Relaxed structures from a DFT study of atomic I adsorbed on Co/Si-terminated CoSi(100)

They can include metastable forms and reference structures, such as a clean host or a free molecule. Learned potentials proposed many of the starting structures, and made any amorphous part.

A slab (Co48ISi48), relaxed in rev-vdW-DF2 with the first 48 atoms held:
97
Lattice="12.4992 0 0 -3.1248 9.3744 0 0 0 22.5" pbc="T T F"
Co 0 2.219 6
Co 6.25 2.219 6
Co 3.125 5.344 6
Co 9.374 5.344 6
Co 0 8.469 6
Co 6.25 8.469 6
Si 0.983 0 6.055
Si 7.232 0 6.055
Si 4.107 3.125 6.055
Si 10.357 3.125 6.055
Si 0.983 6.25 6.055
Si 7.232 6.25 6.055
Si 4.687 0.58 6.874
Si 10.937 0.58 6.874
Co 2.468 1.562 6.929
Co 8.718 1.562 6.929
Si 1.562 3.704 6.874
Si 7.812 3.704 6.874
Co -0.657 4.687 6.929
Co 5.593 4.687 6.929
Si -1.562 6.829 6.874
Si 4.687 6.829 6.874
Co 2.468 7.812 6.929
Co 8.718 7.812 6.929
Co 4.687 2.468 8.21
Co 10.937 2.468 8.21
Co 1.562 5.593 8.21
Co 7.812 5.593 8.21
Co -1.562 8.718 8.21
Co 4.687 8.718 8.21
Si 0.58 1.562 8.264
Si 6.829 1.562 8.264
Si 3.704 4.687 8.264
Si 9.954 4.687 8.264
Si 0.58 7.812 8.264
Si 6.829 7.812 8.264
Co 5.344 0 9.139
Co 11.594 0 9.139
Si 3.125 0.983 9.084
Si 9.374 0.983 9.084
Co 2.219 3.125 9.139
Co 8.469 3.125 9.139
Si 0 4.107 9.084
Si 6.25 4.107 9.084
Co -0.906 6.25 9.139
Co 5.344 6.25 9.139
Si 3.125 7.232 9.084
Si 9.374 7.232 9.084
Co 0.012 2.216 10.427
Co 6.262 2.223 10.425
Co 3.138 5.341 10.421
Co 9.39 5.341 10.425
Co 0.011 8.467 10.428
Co 6.263 8.463 10.424
Si 0.981 -0.001 10.493
Si 4.111 3.124 10.493
Si 10.36 3.123 10.495
Si 0.985 6.247 10.495
Si 7.235 6.249 10.486
Si 4.109 9.37 10.482
Si 4.695 0.572 11.304
Si 10.941 0.567 11.304
Co 2.484 1.538 11.311
Co 8.731 1.535 11.303
Si 1.569 3.699 11.303
Si 7.824 3.693 11.303
Co -0.63 4.663 11.313
Co 5.61 4.675 11.331
Si -1.556 6.82 11.305
Si 4.697 6.81 11.325
Co 2.474 7.789 11.305
Co 8.732 7.783 11.31
Co 4.736 2.485 12.615
Co 10.981 2.485 12.612
Co 1.629 5.631 12.626
Co 7.865 5.612 12.602
Co -1.521 8.741 12.612
Co 4.715 8.727 12.585
Si 0.603 1.542 12.845
Si 3.731 4.656 12.798
Si 9.988 4.668 12.838
Si 0.601 7.801 12.844
Si 6.84 7.768 12.834
Si 6.867 1.536 12.851
Co 2.21 3.075 13.405
Co 8.472 3.067 13.403
Co -0.914 6.199 13.411
Co 2.215 9.321 13.413
Co 8.447 9.315 13.408
Si 3.218 0.947 13.466
Si 9.457 0.928 13.463
Si 0.103 4.076 13.472
Si 6.366 4.05 13.483
Co 5.354 6.133 13.495
Si 3.203 7.212 13.507
Si 9.467 7.193 13.47
I 4.466 6.562 15.872

A slab (Co48ISi48), relaxed in rev-vdW-DF2 with the first 48 atoms held:
97
Lattice="12.4992 0 0 -3.1248 9.3744 0 0 0 22.5" pbc="T T F"
Co 0 2.219 6
Co 6.25 2.219 6
Co 3.125 5.344 6
Co 9.374 5.344 6
Co 0 8.469 6
Co 6.25 8.469 6
Si 0.983 0 6.055
Si 7.232 0 6.055
Si 4.107 3.125 6.055
Si 10.357 3.125 6.055
Si 0.983 6.25 6.055
Si 7.232 6.25 6.055
Si 4.687 0.58 6.874
Si 10.937 0.58 6.874
Co 2.468 1.562 6.929
Co 8.718 1.562 6.929
Si 1.562 3.704 6.874
Si 7.812 3.704 6.874
Co -0.657 4.687 6.929
Co 5.593 4.687 6.929
Si -1.562 6.829 6.874
Si 4.687 6.829 6.874
Co 2.468 7.812 6.929
Co 8.718 7.812 6.929
Co 4.687 2.468 8.21
Co 10.937 2.468 8.21
Co 1.562 5.593 8.21
Co 7.812 5.593 8.21
Co -1.562 8.718 8.21
Co 4.687 8.718 8.21
Si 0.58 1.562 8.264
Si 6.829 1.562 8.264
Si 3.704 4.687 8.264
Si 9.954 4.687 8.264
Si 0.58 7.812 8.264
Si 6.829 7.812 8.264
Co 5.344 0 9.139
Co 11.594 0 9.139
Si 3.125 0.983 9.084
Si 9.374 0.983 9.084
Co 2.219 3.125 9.139
Co 8.469 3.125 9.139
Si 0 4.107 9.084
Si 6.25 4.107 9.084
Co -0.906 6.25 9.139
Co 5.344 6.25 9.139
Si 3.125 7.232 9.084
Si 9.374 7.232 9.084
Co 0.017 2.216 10.421
Co 6.259 2.216 10.423
Co 3.137 5.344 10.429
Co 9.387 5.337 10.427
Co 0.013 8.464 10.428
Co 6.264 8.472 10.432
Si 7.238 -0.001 10.493
Si 4.108 3.126 10.493
Si 10.357 3.12 10.488
Si 0.983 6.248 10.495
Si 7.235 6.244 10.487
Si -2.14 9.371 10.493
Si 4.691 0.571 11.301
Si 10.956 0.564 11.298
Co 2.487 1.536 11.311
Co 8.736 1.541 11.339
Si 1.569 3.694 11.304
Si 7.827 3.69 11.323
Co -0.641 4.657 11.31
Co 5.607 4.668 11.309
Si -1.554 6.814 11.303
Si 4.696 6.825 11.308
Co 2.488 7.788 11.313
Co 8.737 7.779 11.307
Co 4.735 2.499 12.615
Co 10.979 2.474 12.592
Co 1.605 5.613 12.613
Co 7.848 5.622 12.605
Co -1.515 8.733 12.61
Co 4.74 8.75 12.62
Si 0.607 1.545 12.841
Si 6.841 1.543 12.786
Si 9.962 4.645 12.828
Si 3.732 4.676 12.844
Si 0.607 7.788 12.844
Si 6.86 7.796 12.843
Co 2.213 3.072 13.408
Co -0.922 6.184 13.409
Co 5.336 6.203 13.419
Co 2.209 9.325 13.405
Co 8.48 9.313 13.4
Si 3.224 0.946 13.469
Si 9.502 0.919 13.526
Co 8.446 3.051 13.484
Si 0.091 4.058 13.466
Si 6.338 4.085 13.464
Si 3.222 7.204 13.471
Si 9.471 7.181 13.462
I 8.727 2.025 15.884

A slab (Co48ISi48), relaxed in rev-vdW-DF2 with the first 48 atoms held:
97
Lattice="12.4992 0 0 -3.1248 9.3744 0 0 0 22.5" pbc="T T F"
Co 0 2.219 6
Co 6.25 2.219 6
Co 3.125 5.344 6
Co 9.374 5.344 6
Co 0 8.469 6
Co 6.25 8.469 6
Si 0.983 0 6.055
Si 7.232 0 6.055
Si 4.107 3.125 6.055
Si 10.357 3.125 6.055
Si 0.983 6.25 6.055
Si 7.232 6.25 6.055
Si 4.687 0.58 6.874
Si 10.937 0.58 6.874
Co 2.468 1.562 6.929
Co 8.718 1.562 6.929
Si 1.562 3.704 6.874
Si 7.812 3.704 6.874
Co -0.657 4.687 6.929
Co 5.593 4.687 6.929
Si -1.562 6.829 6.874
Si 4.687 6.829 6.874
Co 2.468 7.812 6.929
Co 8.718 7.812 6.929
Co 4.687 2.468 8.21
Co 10.937 2.468 8.21
Co 1.562 5.593 8.21
Co 7.812 5.593 8.21
Co -1.562 8.718 8.21
Co 4.687 8.718 8.21
Si 0.58 1.562 8.264
Si 6.829 1.562 8.264
Si 3.704 4.687 8.264
Si 9.954 4.687 8.264
Si 0.58 7.812 8.264
Si 6.829 7.812 8.264
Co 5.344 0 9.139
Co 11.594 0 9.139
Si 3.125 0.983 9.084
Si 9.374 0.983 9.084
Co 2.219 3.125 9.139
Co 8.469 3.125 9.139
Si 0 4.107 9.084
Si 6.25 4.107 9.084
Co -0.906 6.25 9.139
Co 5.344 6.25 9.139
Si 3.125 7.232 9.084
Si 9.374 7.232 9.084
Co 0.016 2.216 10.426
Co 6.262 2.216 10.421
Co 3.136 5.343 10.428
Co 9.388 5.338 10.424
Co 0.012 8.466 10.427
Co 6.262 8.472 10.426
Si 4.109 3.123 10.495
Si 10.36 3.124 10.486
Si 0.982 6.249 10.493
Si 7.234 6.246 10.482
Si -2.139 9.373 10.495
Si 4.111 9.373 10.493
Si 4.693 0.574 11.303
Si 10.949 0.569 11.304
Co 2.494 1.538 11.313
Co 8.735 1.55 11.331
Si 1.569 3.696 11.306
Si 7.821 3.685 11.325
Co -0.642 4.659 11.31
Co 5.599 4.664 11.305
Si -1.558 6.816 11.304
Si 4.696 6.822 11.304
Co 2.484 7.788 11.311
Co 8.731 7.785 11.303
Co 4.754 2.506 12.626
Co 10.989 2.488 12.603
Co 1.603 5.616 12.613
Co 7.84 5.601 12.585
Co -1.519 8.735 12.613
Co 4.736 8.735 12.616
Si 0.613 1.544 12.839
Si 6.855 1.532 12.799
Si 9.965 4.644 12.832
Si 3.726 4.677 12.845
Si 0.602 7.791 12.845
Si 6.867 7.786 12.852
Co 2.212 3.074 13.411
Co -0.928 6.19 13.408
Co 5.341 6.197 13.413
Co 2.209 9.325 13.405
Co 8.472 9.317 13.402
Si 9.492 0.927 13.484
Si 3.227 0.951 13.472
Co 8.478 3.01 13.496
Si 0.093 4.068 13.47
Si 6.326 4.088 13.507
Si 3.218 7.196 13.467
Si 9.456 7.177 13.463
I 7.585 3.434 15.873
